Relaxed structures: MnC4N6

In MnC4N6, every Mn atom was replaced by Fe or Cu. Each began in the structure of MnC4N6, and the atoms and the lattice relaxed within its symmetry.

MnC4N6 (P42/mnm), spin-polarized, not the ground state, relaxed in r2SCAN (VASP):
{"group": "P4_2/mnm", "cell": {"a": 6.906, "c": 7.568}, "sites": [["C", "8j", 0.1979, 0.8021, 0.3496], ["Mn", "2a", 0, 0, 0], ["N", "4f", 0.2377, 0.2377, 0], ["N", "8j", 0.1513, 0.8487, 0.2074]]}

FeC4N6 (P42/mnm), relaxed in r2SCAN (VASP):
{"group": "P4_2/mnm", "cell": {"a": 6.498, "c": 7.062}, "sites": [["C", "8j", 0.2042, 0.7958, 0.3416], ["Fe", "2a", 0, 0, 0], ["N", "4f", 0.2212, 0.2212, 0], ["N", "8j", 0.1423, 0.8577, 0.1978]]}

CuC4N6 (P42/mnm), spin-polarized, relaxed in r2SCAN (VASP):
{"group": "P4_2/mnm", "cell": {"a": 6.892, "c": 7.288}, "sites": [["C", "8j", 0.1818, 0.8182, 0.3435], ["Cu", "2a", 0, 0, 0], ["N", "4f", 0.2432, 0.7568, 0.5], ["N", "8j", 0.139, 0.861, 0.1937]]}

CuC4N6 (P42/mnm), held on the lattice of MnC4N6, spin-polarized, relaxed in PBEsol (VASP):
{"group": "P4_2/mnm", "cell": {"a": 6.89, "c": 7.518}, "sites": [["C", "8j", 0.17, 0.83, 0.3438], ["Cu", "2a", 0, 0, 0], ["N", "4f", 0.2238, 0.7762, 0.5], ["N", "8j", 0.1353, 0.8647, 0.1934]]}

CuC4N6 (P42/mnm), held on the lattice of MnC4N6, spin-polarized, relaxed in r2SCAN (VASP):
{"group": "P4_2/mnm", "cell": {"a": 6.907, "c": 7.568}, "sites": [["C", "8j", 0.1713, 0.8287, 0.3454], ["Cu", "2a", 0, 0, 0], ["N", "4f", 0.2265, 0.7735, 0.5], ["N", "8j", 0.1369, 0.8631, 0.1967]]}
